Relaxed surfaces of PdTl5Pb2 (I4/m)

Miller indices refer to the conventional cell with roughly a = 7.3 Å, c = 17.2 Å. A slab's termination, or an adsorbate's site, needn't be the most stable one. Unless it was free, the lattice is the bulk crystal's, which may come from another functional.

A (001) slab (4 Pb, 2 Pd and 10 Tl atoms), relaxed in RPBE:
16
Lattice="7.4651 0 0 0 7.4651 0 0 0 20.5965" pbc="T T F"
Tl 5.104 0.963 7.27
Tl 0.963 2.361 7.27
Tl 6.502 5.104 7.27
Tl 2.361 6.502 7.27
Tl 3.733 3.733 8.528
Pd 0 0 8.81
Pb 2.435 1.018 10.298
Pb 6.447 2.435 10.298
Pb 1.018 5.03 10.298
Pb 5.03 6.447 10.298
Pd 0 0 11.787
Tl 3.733 3.733 12.069
Tl 5.104 0.963 13.327
Tl 0.963 2.361 13.327
Tl 6.502 5.104 13.327
Tl 2.361 6.502 13.327

A (001) slab with H added as an adsorbate (1 H, 4 Pb, 2 Pd and 10 Tl atoms), relaxed in RPBE with the first 10 atoms held:
17
Lattice="7.4651 0 0 0 7.4651 0 0 0 20.5965" pbc="T T F"
Tl 5.104 0.963 6.02
Tl 0.963 2.361 6.02
Tl 6.502 5.104 6.02
Tl 2.361 6.502 6.02
Tl 3.733 3.733 7.278
Pd 0 0 7.56
Pb 2.435 1.018 9.048
Pb 6.447 2.435 9.048
Pb 1.018 5.03 9.048
Pb 5.03 6.447 9.048
Pd 0.002 0.002 10.61
Tl 3.735 3.732 10.617
Tl 5.049 1.078 12.128
Tl 1.071 2.43 12.122
Tl 6.389 5.056 12.124
Tl 2.423 6.396 12.119
H 0.01 0.024 12.261
